Relaxed surfaces of Sn13HgSe26 (R-3)

Miller indices refer to the conventional cell with roughly a = 13.9 Å, c = 19.4 Å. A slab's termination, or an adsorbate's site, needn't be the most stable one. Unless it was free, the lattice is the bulk crystal's, which may come from another functional.

A (0001) slab (4 Hg, 104 Se and 52 Sn atoms), relaxed in r2SCAN+rVV10:
160
Lattice="13.9164 0 0 0 24.1039 0 0 0 26.9947" pbc="T T F"
Sn 0.004 0.038 7.009
Se 2.115 0.579 8.64
Se 1.75 14.519 8.598
Se 4.306 17.332 8.648
Se 0.447 18.43 8.63
Se 13.366 22.019 8.612
Se 12.379 1.562 8.658
Se 8.743 2.489 8.736
Se 4.711 3.25 8.675
Se 1.052 4.334 8.735
Se 7.423 6.279 8.714
Se 3.717 7.118 8.707
Se 12.849 11.699 8.708
Se 11.77 15.349 8.712
Se 8.04 16.361 8.744
Se 10.72 19.121 8.731
Se 6.981 20.098 8.705
Se 3.241 21.043 8.682
Se 9.665 22.868 8.702
Se 5.915 23.843 8.722
Se 11.204 5.263 8.784
Se 13.901 8.028 8.765
Se 10.146 8.964 8.785
Se 6.382 9.916 8.82
Se 2.666 10.806 8.764
Se 9.095 12.631 8.81
Se 5.399 13.602 8.785
Sn 1.1 12.536 10.149
Sn 2.551 18.785 10.132
Sn 8.097 0.439 10.23
Sn 3.325 4.881 10.194
Sn 10.266 16.843 10.227
Sn 6.405 17.887 10.219
Sn 9.149 20.692 10.217
Sn 5.368 21.674 10.207
Sn 0.58 2.172 10.29
Sn 13.35 5.862 10.273
Sn 9.459 6.807 10.264
Sn 5.853 7.721 10.349
Sn 2.166 8.651 10.275
Sn 12.281 9.613 10.282
Sn 11.27 13.265 10.334
Sn 3.729 15.16 10.27
Sn 1.609 22.526 10.25
Sn 11.785 23.513 10.265
Hg 6.939 4.092 10.384
Sn 8.522 10.515 10.39
Sn 4.803 11.467 10.375
Sn 7.5 14.193 10.366
Hg 0.014 15.986 10.386
Sn 12.812 19.525 10.439
Sn 4.512 1.324 10.457
Sn 10.538 3.266 10.505
Se 12.849 3.664 11.831
Se 5.879 15.808 11.849
Se 2.228 16.758 11.823
Se 8.549 18.53 11.82
Se 4.777 19.525 11.785
Se 1.063 20.411 11.814
Se 11.303 21.325 11.776
Se 7.56 22.282 11.808
Se 3.744 23.211 11.783
Se 0.028 24.093 11.806
Se 10.249 0.938 11.871
Se 2.689 2.75 11.857
Se 5.194 5.647 11.916
Se 1.588 6.412 11.855
Se 11.755 7.435 11.882
Se 7.983 8.353 11.938
Se 4.235 9.279 11.898
Se 0.564 10.183 11.868
Se 10.701 11.09 11.898
Se 3.176 13.016 11.871
Se 13.386 13.67 11.908
Se 9.636 14.81 11.909
Se 6.55 1.781 11.981
Se 6.932 12.068 11.968
Se 12.138 17.59 11.996
Se 9.186 4.819 12.052
Sn 0.015 8.057 13.508
Sn 6.943 20.065 13.486
Se 11.689 23.302 14.943
Se 0.408 2.236 15.014
Se 8.736 10.531 14.999
Se 0.026 16.053 15.027
Se 4.269 1.267 15.138
Se 10.625 3.079 15.124
Se 1.079 12.314 15.146
Se 11.238 13.311 15.086
Se 7.488 14.451 15.087
Se 3.782 15.105 15.124
Se 10.174 17.031 15.097
Se 6.394 17.938 15.127
Se 2.724 18.842 15.097
Se 12.892 19.768 15.057
Se 9.119 20.686 15.112
Se 5.37 21.709 15.14
Se 1.764 22.474 15.079
Se 8.026 0.353 15.164
Se 6.93 4.028 15.188
Se 3.214 4.91 15.212
Se 13.314 5.839 15.187
Se 9.571 6.797 15.219
Se 5.895 7.71 15.18
Se 2.182 8.596 15.209
Se 12.326 9.591 15.175
Se 4.73 11.363 15.172
Sn 10.336 0.751 16.49
Sn 2.446 2.693 16.538
Sn 8.062 8.596 16.556
Hg 6.944 12.135 16.609
Sn 13.374 13.928 16.628
Sn 2.155 16.654 16.62
Sn 12.352 17.606 16.605
Sn 1.105 20.401 16.646
Hg 0.019 24.029 16.611
Sn 6.378 1.845 16.705
Sn 9.089 4.608 16.73
Sn 5.35 5.595 16.744
Sn 3.229 12.961 16.725
Sn 9.604 14.856 16.661
Sn 8.593 18.508 16.712
Sn 4.792 19.47 16.719
Sn 11.415 21.314 16.731
Sn 7.525 22.259 16.721
Sn 12.777 3.579 16.765
Sn 1.59 6.448 16.787
Sn 11.725 7.429 16.778
Sn 0.553 10.234 16.776
Sn 10.608 11.278 16.768
Sn 5.858 15.585 16.846
Sn 3.634 23.241 16.801
Sn 4.407 9.336 16.863
Se 1.559 14.519 18.21
Se 11.779 15.491 18.185
Se 4.292 17.315 18.231
Se 0.576 18.205 18.175
Se 10.728 19.157 18.209
Se 6.974 20.093 18.229
Se 9.671 22.858 18.211
Se 2.248 0.768 18.32
Se 12.132 1.529 18.258
Se 8.495 2.456 18.337
Se 1.043 4.279 18.272
Se 11.209 5.253 18.292
Se 3.717 7.079 18.313
Se 13.894 8.023 18.29
Se 10.154 9 18.264
Se 2.652 10.789 18.347
Se 12.834 11.76 18.251
Se 9.105 12.772 18.283
Se 8.026 16.422 18.287
Se 3.242 21.003 18.287
Se 13.451 21.842 18.281
Se 5.906 23.787 18.26
Se 4.843 3.439 18.354
Se 7.509 6.102 18.383
Se 6.511 9.692 18.365
Se 5.209 13.603 18.397
Sn 6.954 3.979 19.986

A (01-12) slab (2 Hg, 52 Se and 26 Sn atoms), relaxed in r2SCAN+rVV10 with the first 32 atoms held:
80
Lattice="10.2456 0 0 0 13.9164 0 0 0 29.2235" pbc="T T F"
Se 1.307 5.198 11.773
Se 6.379 12.332 11.767
Sn 4.106 10.601 12.04
Se 1.928 9.175 12.264
Se 7.171 2.167 12.393
Sn 4.922 0.563 12.651
Se 2.784 12.853 12.847
Se 7.914 5.909 12.872
Sn 5.62 4.429 13.238
Se 3.522 2.694 13.478
Se 8.617 9.663 13.475
Sn 6.397 8.072 13.571
Se 9.323 13.334 14.096
Se 4.318 6.501 14.156
Sn 7.105 11.746 14.379
Se 10.062 3.19 14.618
Se 4.947 10.174 14.605
Sn 7.871 1.607 14.984
Se 5.686 0 15.202
Se 0.588 6.958 15.17
Sn 8.649 5.351 15.387
Se 6.458 3.768 15.754
Se 1.327 10.701 15.767
Sn 9.414 9.129 15.993
Se 1.956 0.457 16.216
Se 7.196 7.541 16.276
Sn 10.122 12.802 16.801
Se 2.752 4.265 16.894
Se 7.902 11.212 16.896
Sn 0.654 2.529 17.134
Se 8.606 1.049 17.5
Se 3.49 8.021 17.525
Se 8.718 6.835 6.305
Se 0.556 10.334 7.178
Se 1.179 0.059 7.751
Sn 8.733 8.87 7.804
Se 8.965 5.046 7.86
Se 7.18 10.861 7.881
Se 2.316 3.769 8.346
Sn 9.321 12.329 8.278
Se 2.642 7.499 8.544
Sn 10.126 2.268 8.679
Se 7.769 0.444 8.807
Sn 0.834 5.813 9.263
Se 3.513 11.269 9.408
Sn 1.468 9.536 9.688
Se 4.277 1.039 10.041
Se 9.445 8.025 10.113
Sn 2.118 13.389 10.291
Se 5.15 4.768 10.646
Se 10.145 11.722 10.685
Sn 3.003 3.302 10.847
Se 5.712 8.692 11.089
Se 0.689 1.587 11.216
Sn 8.573 0.058 11.375
Hg 3.535 6.952 11.496
Sn 1.319 6.375 17.72
Se 4.344 11.565 17.945
Se 9.366 4.792 17.994
Sn 2.108 10.27 18.34
Se 4.918 1.592 18.535
Se 10.149 8.584 18.635
Hg 2.741 0 18.966
Se 5.603 5.328 19.007
Sn 7.909 6.957 19.318
Se 0.618 12.268 19.288
Sn 3.382 3.633 19.553
Se 1.184 2.278 19.788
Sn 4.045 7.569 19.996
Se 7.366 12.345 20.227
Se 2.05 5.92 20.37
Sn 5.021 11.186 20.389
Sn 6.049 0.552 20.617
Se 6.189 8.798 20.792
Se 2.727 9.707 20.941
Sn 6.559 4.259 21.23
Se 7.916 2.117 21.296
Se 8.267 5.983 21.831
Se 4.076 13.255 21.752
Se 4.291 3.512 22.071

A (12-32) slab (3 Hg, 78 Se and 39 Sn atoms), relaxed in r2SCAN+rVV10 with the first 45 atoms held:
120
Lattice="15.0406 0 0 1.0822 17.2472 0 0 0 27.3491" pbc="T T F"
Se 12.59 7.056 11.271
Se 10.672 2.011 11.488
Sn 12.203 13.171 11.459
Se 11.166 10.606 11.663
Sn 10.704 16.879 11.747
Se 9.7 14.196 11.91
Se 9.044 5.69 11.988
Hg 8.061 3.009 12.079
Sn 8.603 11.633 12.079
Se 7.079 0.328 12.169
Se 7.505 9.07 12.247
Sn 6.501 6.386 12.411
Se 6.039 12.66 12.495
Se 5.451 4.007 12.669
Sn 5.002 10.095 12.699
Se 4.088 7.569 12.907
Se 4.615 16.21 12.887
Sn 3.434 13.727 13.053
Se 2.012 2.505 13.19
Se 2.577 11.134 13.173
Se 1.063 14.774 13.391
Se 0.524 5.979 13.453
Sn 2.153 17.209 13.528
Sn 14.53 3.445 13.628
Se 13.561 0.955 13.833
Se 14.101 9.554 13.818
Sn 13.043 7.041 13.912
Se 12.075 4.507 14.125
Se 12.651 13.144 14.143
Se 10.624 8.097 14.45
Sn 11.682 10.61 14.356
Se 11.165 16.696 14.434
Sn 10.195 14.206 14.64
Sn 7.532 0.443 14.74
Se 9.161 11.672 14.815
Se 8.621 2.877 14.877
Se 7.107 6.517 15.095
Se 7.672 15.147 15.078
Sn 6.251 3.924 15.215
Se 5.07 1.441 15.381
Se 5.597 10.082 15.361
Sn 4.683 7.556 15.569
Se 4.234 13.644 15.599
Se 3.646 4.992 15.773
Sn 3.184 11.265 15.857
Se 3.859 4.28 6.654
Sn 3.505 1.649 7.16
Se 2.808 8.124 7.225
Se 14.682 15.272 7.452
Se 3.52 15.817 7.561
Se 11.932 1.075 7.724
Se 0.85 2.257 7.679
Sn 2.329 5.746 7.929
Hg 15.525 8.726 7.953
Se 14.786 5.747 8.07
Sn 1.365 17.009 8.073
Sn 14.272 12.188 8.345
Se 9.013 8.033 8.364
Se 13.203 9.618 8.471
Se 11.16 4.888 8.735
Se 11.815 13.293 8.755
Sn 12.499 15.979 8.799
Se 7.79 3.273 8.878
Sn 10.266 2.505 9.001
Se 10.028 16.65 9.183
Se 7.991 11.544 9.296
Sn 8.754 5.67 9.402
Se 6.563 15.054 9.469
Sn 7.031 9.013 9.661
Se 5.983 6.543 9.793
Se 3.954 1.498 9.911
Se 4.597 10.18 9.897
Sn 5.65 12.706 9.941
Sn 4.27 16.149 10.133
Se 3.127 13.66 10.372
Sn 1.527 2.516 10.48
Se 2.597 5.027 10.451
Sn 15.065 6.039 10.696
Se 1.604 17.218 10.654
Se 1.104 8.478 10.9
Se 14.091 3.483 10.966
Sn 13.78 9.52 11.116
Se 14.643 12.119 11.056
Se 13.193 15.734 11.324
Se 2.159 8.563 15.956
Se 1.436 0.134 16.145
Hg 1.757 14.708 16.184
Se 15.692 11.915 16.339
Sn 1.014 5.965 16.376
Se 14.961 3.451 16.504
Se 13.548 7.052 16.648
Se 14.09 15.51 16.62
Sn 13.881 0.752 16.718
Sn 12.428 4.421 16.699
Sn 10.858 8.047 17.044
Se 11.597 2.024 17.069
Se 12.206 10.461 17.078
Se 10.621 14.135 17.271
Se 8.08 0.396 17.574
Sn 9.818 11.547 17.583
Sn 8.029 15.261 17.661
Se 10.414 5.624 17.831
Se 8.682 9.17 17.762
Sn 5.552 1.436 17.945
Se 6.661 3.971 17.898
Sn 4.155 4.935 18.323
Se 5.097 7.46 18.378
Se 3.818 11 18.434
Sn 2.644 8.619 18.546
Se 7.271 12.892 18.63
Se 5.881 16.338 18.682
Sn 1.091 12.009 18.885
Se 1.749 6.095 19.037
Sn 15.029 15.297 19.027
Se 2.367 14.265 19.095
Se 3.518 2.619 19.166
Se 14.32 0.497 19.39
Se 0.739 9.672 19.93
Se 13.928 13.159 19.852
Se 9.134 12.337 19.954

A (3-1-21) slab (3 Hg, 78 Se and 39 Sn atoms), relaxed in r2SCAN+rVV10 with the first 42 atoms held:
120
Lattice="10.2456 0 0 -2.3831 23.489 0 0 0 27.4639" pbc="T T F"
Se 7.252 10.311 11.463
Hg 2.74 21.428 11.571
Se 0.61 9.055 11.678
Se 4.316 7.819 11.815
Se 7.965 6.627 11.996
Sn -0.123 19.069 12.005
Se 1.483 5.245 12.178
Sn 7.105 16.443 12.297
Se 8.785 2.724 12.445
Se 5.079 4.059 12.356
Se 2.177 1.495 12.673
Sn 4.106 13.87 12.697
Se 5.907 0.391 12.809
Se 7.119 22.478 12.994
Sn 1.449 11.263 13.055
Sn 8.665 8.936 13.299
Se 0.513 21.218 13.348
Se 4.346 19.99 13.446
Sn 5.717 6.399 13.605
Se 7.902 18.689 13.553
Se 1.327 17.458 13.706
Sn 9.451 5.081 13.786
Se 4.947 16.193 13.865
Sn 2.94 3.764 13.967
Se 8.617 14.963 14.019
Se 1.928 13.661 14.126
Se 5.761 12.433 14.224
Sn -0.008 1.226 14.273
Sn 4.825 22.389 14.516
Se -0.846 11.174 14.577
Se 2.75 9.772 14.762
Se 6.48 8.668 14.898
Sn 2.168 19.782 14.874
Se -0.128 7.439 15.127
Se 3.578 6.103 15.216
Sn -0.831 17.209 15.275
Se 7.174 4.917 15.394
Se 0.692 3.536 15.576
Sn 6.397 14.583 15.566
Se 4.34 2.343 15.757
Se 8.046 1.107 15.893
Hg 3.534 12.224 16.001
Se 3.897 15.19 7.068
Se -0.797 19.008 7.08
Sn 1.405 4.738 7.519
Se 0.936 14.776 7.75
Se 7.375 15.773 7.675
Sn 8.755 2.065 7.809
Se 4.351 12.99 7.893
Sn 3.64 23.009 7.896
Se 7.833 11.789 7.958
Se 1.128 10.851 8.063
Se 5.134 9.94 8.25
Hg 2.881 8.904 8.505
Sn -1.253 13.889 8.613
Se 8.649 8.142 8.667
Sn 0.271 20.581 8.81
Se 1.049 22.951 8.792
Se 5.79 5.874 8.863
Sn 8.12 17.95 9.034
Se 9.465 4.316 9.1
Se 1.722 6.781 9.242
Se 6.533 1.783 9.347
Se 2.897 3.209 9.257
Sn 5.102 15.543 9.315
Sn 2.102 12.973 9.393
Se -0.024 0.638 9.638
Sn -0.895 10.399 9.734
Sn 6.307 8.269 9.82
Se 4.888 21.589 9.836
Se 1.884 19.135 10.209
Se 5.755 17.947 10.276
Sn 3.822 5.535 10.425
Se -1.782 20.417 10.363
Sn 0.757 2.934 10.847
Se 2.911 15.316 10.797
Se -0.798 16.65 10.815
Se -0.163 12.88 10.929
Se 6.491 14.136 11.016
Sn 7.972 0.284 11.104
Se 3.48 11.577 11.336
Se -0.957 23.343 16.131
Se 2.722 22.086 16.262
Se 6.42 20.863 16.422
Sn 0.702 9.864 16.471
Sn 7.893 7.218 16.71
Se 3.411 18.363 16.693
Se -0.266 19.437 16.674
Se 7.124 16.948 16.904
Sn 4.908 4.597 17.214
Se 8.118 13.214 17.197
Se 0.67 15.75 17.22
Sn 2.055 2.222 17.425
Se 4.404 14.469 17.379
Se 1.411 12.04 17.76
Sn 7.042 23.22 17.765
Se 8.724 9.478 17.96
Sn 4.226 20.692 17.983
Se 2.17 8.348 18.197
Se 9.486 5.746 18.314
Se 5.78 6.92 18.341
Sn 1.386 18.091 18.465
Sn 7.79 19.29 18.51
Se 6.605 3.165 18.582
Sn 8.62 15.574 18.571
Se 2.85 4.282 18.743
Se 0.454 21.937 18.71
Se 5.269 10.681 18.767
Sn 6.063 13.046 18.762
Se 0.165 1.737 19.108
Se 5.129 22.631 19.461
Sn -0.05 7.937 19.71
Sn 2.676 10.595 19.675
Se -1.659 21.63 19.712
Se 1.908 20.462 19.797
Se 3.526 17.157 19.949
Sn 7.33 5.268 19.956
Se 4.976 18.984 20.009
Se -0.791 17.621 20.091
Se 7.171 14.583 20.496

A (13-41) slab (4 Hg, 104 Se and 52 Sn atoms), relaxed in r2SCAN+rVV10 with the first 66 atoms held:
160
Lattice="15.0406 0 0 5.3559 21.5318 0 0 0 26.7645" pbc="T T F"
Sn 14.978 18.035 11.226
Sn 15.551 6.43 11.347
Sn 8.789 8.087 11.332
Sn 12.888 14.936 11.345
Sn 13.448 3.212 11.44
Hg 6.979 4.821 11.393
Sn 2.519 9.775 11.387
Sn 10.879 11.51 11.384
Sn 6.427 16.237 11.442
Sn 8.435 19.663 11.403
Sn 16.796 21.399 11.4
Sn 5.169 1.554 11.455
Sn 4.336 13.138 11.561
Se 6.88 13.749 12.1
Se 13.943 0.604 12.244
Se 15.971 3.911 12.206
Se 9.59 5.682 12.17
Se 2.966 7.221 12.213
Se 11.394 8.938 12.184
Se 4.943 10.537 12.237
Se 15.438 15.525 12.202
Se 8.889 17.147 12.205
Se 17.391 18.862 12.207
Se 13.4 12.265 12.261
Se 10.855 20.492 12.25
Se 7.539 2.189 12.355
Sn 13.958 9.642 13.04
Se 5.337 17.094 13.725
Se 14.517 7.018 13.818
Se 7.933 8.746 13.842
Se 13.974 18.679 13.836
Se 7.377 20.323 13.829
Se 10.526 0.421 13.873
Se 3.988 2.136 13.875
Se 12.478 3.759 13.877
Se 16.522 10.345 13.896
Se 9.91 12.062 13.866
Se 18.327 13.601 13.909
Se 11.946 15.372 13.873
Se 5.997 5.534 13.979
Sn 8.54 6.145 14.518
Sn 6.45 3.046 14.637
Sn 14.469 16.071 14.64
Sn 7.707 17.729 14.624
Sn 15.029 4.347 14.735
Sn 1.997 7.773 14.695
Sn 10.357 9.508 14.693
Sn 4.087 11.196 14.748
Sn 12.366 12.854 14.732
Hg 5.897 14.462 14.686
Sn 16.477 19.416 14.679
Sn 9.797 21.152 14.676
Sn 12.939 1.248 14.854
Se 15.482 1.859 15.392
Se 9 3.634 15.495
Se 2.45 5.256 15.497
Se 10.953 6.972 15.499
Se 4.417 8.602 15.543
Se 12.861 10.245 15.536
Se 14.889 13.553 15.499
Se 8.508 15.324 15.463
Se 16.924 16.862 15.505
Se 10.312 18.58 15.476
Se 18.901 20.179 15.53
Se 6.962 0.375 15.553
Se 6.457 11.831 15.647
Se 3.512 2.368 6.826
Se 15.985 10.787 6.812
Se 10.938 15.447 6.773
Se 11.902 4.172 6.933
Se 7.253 9.043 6.899
Se 4.798 17.386 6.916
Se 12.628 19.535 6.937
Se 9.852 0.826 7.003
Se 13.773 7.676 6.969
Se 9.185 12.329 7.079
Se 17.645 14.239 7.087
Se 4.69 6.064 7.296
Se 6.525 20.896 7.251
Sn 15.972 8.544 8.088
Hg 12.162 17.235 8.059
Sn 5.226 3.711 8.248
Sn 13.785 5.428 8.211
Sn 7.003 6.865 8.2
Sn 14.662 20.133 8.22
Sn 3.575 0.271 8.316
Sn 11.842 1.924 8.257
Sn 9.255 10.067 8.278
Sn 17.817 11.926 8.262
Sn 11.239 13.448 8.308
Sn 4.714 15.13 8.283
Sn 6.747 18.356 8.264
Se 7.771 4.349 8.412
Se 16.42 5.888 8.83
Se 15.908 17.915 8.779
Se 9.315 19.125 8.813
Se 17.889 20.908 8.878
Se 6.057 0.912 9.045
Se 14.506 2.683 8.98
Se 9.869 7.538 8.972
Se 3.439 9.217 8.96
Se 11.849 10.822 9.005
Se 5.289 12.524 8.957
Se 7.359 15.802 8.962
Se 13.755 14 9.096
Sn 15.018 0.047 9.632
Se 15.01 9.034 10.532
Se 10.947 2.484 10.646
Se 6.337 7.458 10.646
Se 2.554 0.753 10.703
Se 4.356 3.986 10.678
Se 12.958 5.797 10.681
Se 8.373 10.7 10.698
Se 16.886 12.328 10.691
Se 10.326 14.058 10.728
Se 18.876 15.709 10.674
Se 5.849 18.971 10.65
Se 14.281 20.736 10.742
Se 12.381 17.448 10.755
Sn 12.892 19.288 16.472
Se 13.835 5.129 16.948
Se 17.76 11.693 17.031
Se 13.362 16.654 17.13
Se 6.804 18.393 17.067
Se 5.501 3.55 17.168
Se 9.434 10.112 17.165
Se 11.462 13.414 17.246
Se 15.356 19.991 17.217
Se 3.501 0.227 17.324
Se 11.924 1.518 17.298
Se 7.465 6.938 17.279
Se 16.001 8.323 17.332
Sn 16.162 5.751 17.71
Sn 3.424 9.36 17.846
Se 5.102 15.011 17.837
Sn 9.289 19.123 17.84
Sn 6.05 0.962 17.919
Sn 8.063 4.151 17.891
Sn 10.042 7.474 17.9
Sn 14.06 13.973 17.945
Sn 7.636 15.79 17.867
Sn 15.992 17.455 17.886
Sn 11.957 10.795 17.997
Sn 6.106 12.651 18.045
Sn 18.425 20.834 18.005
Hg 0.618 2.162 18.12
Se 8.333 13.429 18.909
Se 11.681 19.988 18.902
Se 10.08 5.17 19.141
Se 14.116 11.694 19.156
Se 15.986 15.196 19.202
Se 17.96 18.568 19.193
Se 5.471 21.432 19.248
Se 8.01 1.925 19.27
Se 11.929 8.553 19.317
Se 1.842 4.08 19.386
Se 4.004 7.365 19.364
Se 5.321 10.585 19.39
Se 9.323 17.06 19.369
Sn 6.51 8.079 19.696

A (13-44) slab (4 Hg, 104 Se and 52 Sn atoms), relaxed in r2SCAN+rVV10 with the first 80 atoms held:
160
Lattice="17.2811 0 0 -7.0162 22.5429 0 0 0 28.0839" pbc="T T F"
Sn 11.178 16.414 12.486
Se 11.978 1.623 12.614
Se 6.938 3.463 12.604
Sn 4.314 4.36 12.645
Se -0.074 8.638 12.619
Se 8.738 8.638 12.556
Sn -2.668 9.528 12.632
Sn 0.828 11.261 12.599
Se 3.396 19.019 12.634
Se 6.866 20.619 12.58
Sn 6.074 0.807 12.673
Hg 14.715 0.807 12.673
Se 3.448 1.758 12.669
Sn 0.707 2.607 12.677
Se 1.736 5.139 12.713
Se 10.393 5.15 12.69
Sn 7.84 6.186 12.666
Se 5.199 6.889 12.659
Se 13.833 6.915 12.671
Se 3.402 10.36 12.671
Se 12.068 10.364 12.686
Se -1.762 12.094 12.662
Se 6.894 12.064 12.685
Sn 4.304 12.897 12.748
Se 1.731 13.798 12.676
Se 10.346 13.794 12.661
Sn 7.8 14.63 12.715
Se 5.207 15.52 12.728
Se 8.581 17.243 12.676
Se -0.067 17.269 12.688
Sn -2.708 17.972 12.68
Se -5.26 19.008 12.657
Sn 0.819 19.798 12.701
Se -1.806 20.695 12.743
Sn 4.426 21.55 12.67
Se 1.685 22.4 12.678
Se -6.845 22.535 12.733
Se 15.548 3.539 12.767
Se -3.605 15.52 12.791
Sn 11.235 7.744 12.861
Sn 12.12 1.655 15.223
Se 7.808 5.86 15.317
Se 0.864 11.246 15.341
Se 2.663 16.422 15.293
Sn -5.246 19.044 15.336
Se 0.875 2.51 15.425
Se 9.523 2.483 15.413
Sn 15.515 3.212 15.417
Se 12.963 4.249 15.394
Se 4.338 4.26 15.371
Sn 1.76 5.039 15.438
Sn 5.368 6.791 15.407
Se 2.627 7.641 15.415
Sn 0 8.591 15.41
Hg 8.641 8.591 15.41
Se 5.903 9.407 15.351
Se -2.627 9.541 15.406
Sn 11.913 10.391 15.414
Sn -1.76 12.143 15.382
Se 4.318 12.933 15.427
Se 12.943 12.922 15.45
Sn 1.766 13.97 15.403
Se -0.875 14.672 15.396
Se 7.758 14.698 15.408
Se 11.133 16.421 15.356
Sn 8.539 17.312 15.369
Se -2.672 18.144 15.408
Se 5.993 18.148 15.423
Se 0.82 19.847 15.422
Se 9.445 19.877 15.399
Se -4.344 21.581 15.413
Se 4.272 21.577 15.398
Se 6.149 0.761 15.465
Se 14.618 0.76 15.528
Se -0.864 5.936 15.48
Se 11.378 7.775 15.47
Se 9.473 11.322 15.504
Sn -1.77 20.681 15.485
Sn 1.726 22.413 15.452
Sn 5.161 15.527 15.598
Se -0.696 7.601 7.629
Se -4.565 22.04 9.159
Se 9.312 2.854 9.272
Se -1.173 5.992 9.269
Se 12.939 13.273 9.32
Se 2.765 16.725 9.316
Se 5.902 18.438 9.25
Se 5.966 9.751 9.39
Se 12.753 4.422 9.469
Se 9.432 11.389 9.475
Se 14.918 0.617 9.563
Se 2.517 7.916 9.728
Se 5.949 0.927 9.831
Se 4.348 4.252 9.804
Sn 0.045 8.832 9.788
Hg -3.685 15.671 9.782
Se 9.582 19.854 9.84
Se 0.884 11.345 9.874
Se 7.812 14.609 9.868
Se 10.785 16.403 9.897
Sn -0.141 17.258 9.93
Se 4.316 21.627 9.907
Sn 3.348 1.734 10.045
Se 0.839 2.682 10.028
Sn 6.94 3.455 9.999
Se 7.743 6.067 9.964
Se 11.238 7.759 9.974
Se -2.622 9.469 9.972
Se 4.28 12.998 9.971
Sn 10.515 13.717 10.028
Sn 5.139 15.746 9.989
Se -2.812 18.09 9.984
Sn 3.448 19.132 10.027
Se 0.803 19.849 9.973
Sn 7.125 20.679 10.035
Sn 10.364 5.148 10.079
Sn 13.696 6.786 10.069
Sn 3.507 10.26 10.06
Sn 6.993 12.041 10.058
Sn 10.324 22.328 10.143
Sn 6.015 9.613 17.941
Sn 9.659 2.612 18.015
Sn 12.992 4.25 18.005
Sn 2.727 7.665 18.038
Sn 9.214 11.262 18.049
Sn 9.347 19.901 18.026
Sn -4.448 21.681 18.024
Se 12.118 1.64 18.11
Se 15.613 3.332 18.12
Sn -0.866 5.943 18.085
Se 5.236 6.717 18.056
Se -1.745 12.092 18.111
Sn 12.891 12.809 18.057
Se 1.87 13.851 18.1
Sn 11.2 16.196 18.095
Sn 5.824 18.224 18.056
Se -5.222 18.944 18.113
Se 1.68 22.473 18.112
Se 12.023 10.315 18.177
Se 6.757 12.087 18.244
Sn -0.801 14.683 18.154
Se 5.555 15.538 18.187
Se 8.527 17.333 18.216
Se -1.826 20.596 18.21
Sn 6.029 0.567 18.295
Se 1.726 5.147 18.28
Se 0.125 8.471 18.253
Hg 2.743 16.271 18.302
Se 3.557 1.482 18.356
Se 8.437 8.782 18.521
Se 10.603 4.976 18.615
Se 6.907 20.552 18.609
Se -6.908 22.19 18.694
Se 7.247 3.407 18.815
Se 14.043 6.544 18.812
Se 10.437 13.503 18.834
Se -3.707 15.217 18.768
Se 3.4 18.668 18.764
Se 3.623 9.901 18.925
Se 6.771 1.798 20.455

A (3-2-12) slab (3 Hg, 78 Se and 39 Sn atoms), relaxed in r2SCAN+rVV10 with the first 42 atoms held:
120
Lattice="15.0406 0 0 -1.0822 17.2472 0 0 0 26.6287" pbc="T T F"
Se 4.554 1.107 11.25
Se 4.048 9.718 11.268
Sn 9.872 10.933 11.494
Se 1.098 12.164 11.596
Se 1.524 3.501 11.732
Sn 7.532 4.907 11.672
Se 13.561 5.926 11.887
Se 13.019 14.557 11.858
Sn 3.919 15.787 12.036
Se 10.672 8.481 12.184
Se 10.084 16.93 12.21
Sn 1.592 9.565 12.431
Se 8.044 2.193 12.45
Sn 14.021 3.309 12.524
Se 7.501 10.927 12.595
Se 5.07 4.598 12.817
Se 4.515 13.246 12.827
Sn 10.6 14.363 13.027
Se 2.012 7.008 13.169
Se 1.495 15.649 13.17
Hg 8.061 8.22 13.314
Sn 7.52 16.843 13.314
Se 14.628 0.79 13.459
Se 14.11 9.431 13.46
Sn 5.523 2.076 13.602
Se 11.608 3.193 13.801
Se 11.053 11.841 13.811
Se 8.621 5.512 14.033
Sn 2.102 13.13 14.105
Sn 14.53 6.874 14.198
Se 8.079 14.247 14.178
Se 5.451 7.958 14.444
Se 4.956 16.757 14.419
Sn 12.203 0.652 14.593
Se 2.562 10.513 14.742
Se 3.104 1.882 14.771
Se -0.441 12.938 14.896
Se -0.015 4.276 15.032
Sn 8.591 11.532 14.957
Sn 6.251 5.506 15.134
Se 12.075 6.722 15.361
Se 11.568 15.332 15.378
Se 3.046 7.739 6.681
Se 5.988 16.164 6.911
Se 11.562 12.395 7.107
Se 3.191 3.116 7.284
Se 9.154 6.106 7.385
Sn -0.824 16.151 7.573
Se 5.642 0.522 7.791
Sn 2.531 5.479 7.787
Se 2.562 11.258 8.115
Sn -0.185 11.152 8.192
Se 12.103 7.858 8.386
Sn 11.419 10.245 8.402
Se 0.097 5.336 8.5
Se 11.692 16.088 8.635
Se 9.354 1.507 8.651
Sn 8.987 3.995 8.661
Se -0.246 13.76 8.805
Sn 5.488 14.569 8.817
Sn 2.855 8.768 9.061
Se 8.956 9.973 9.083
Hg 1.825 2.373 9.34
Se 5.952 12.183 9.317
Se 6.464 3.891 9.411
Sn 12.157 13.586 9.491
Se 3.039 14.821 9.592
Sn 9.769 7.384 9.802
Se 0.12 17.12 9.913
Sn 7.01 1.32 9.952
Se 3.57 6.279 10.022
Se 0.473 8.679 10.09
Se 13.024 2.311 10.324
Se 12.654 11.137 10.508
Sn 3.526 12.249 10.505
Se 9.643 13.456 10.586
Se 7.223 7.306 10.709
Se 10.183 4.852 10.797
Se 6.481 15.975 10.819
Sn 1.005 5.952 10.883
Sn 12.717 17.162 10.987
Sn 2.324 16.524 15.641
Sn 0.078 10.487 15.746
Se 9.642 0.465 15.809
Se 5.94 11.587 15.832
Se 8.9 9.134 15.92
Se 6.48 2.983 16.043
Sn 12.596 4.19 16.124
Se 3.469 5.302 16.12
Se 3.099 14.128 16.304
Se 0.609 7.76 16.539
Se 12.552 10.16 16.607
Sn 9.113 15.12 16.677
Se -0.12 16.567 16.716
Sn 6.354 9.055 16.827
Se 13.084 1.618 17.037
Sn 3.965 2.853 17.138
Se 9.659 12.548 17.218
Se 10.171 4.257 17.312
Hg -0.742 14.066 17.289
Se 7.167 6.466 17.546
Sn 13.267 7.672 17.568
Sn 10.635 1.87 17.812
Se 1.329 2.679 17.824
Se 4.43 0.351 17.994
Sn 7.136 12.444 17.968
Se 6.769 14.932 17.977
Se 0.985 11.103 18.129
Sn 4.704 6.194 18.227
Se 4.02 8.581 18.243
Sn 1.267 5.287 18.437
Se 13.561 5.181 18.513
Sn 13.591 10.96 18.841
Se 10.481 15.918 18.838
Sn 1.906 0.289 19.056
Se 6.969 10.333 19.243
Se 12.932 13.323 19.345
Se 4.561 4.044 19.521
Se 10.135 0.275 19.718
Se 13.076 8.7 19.947
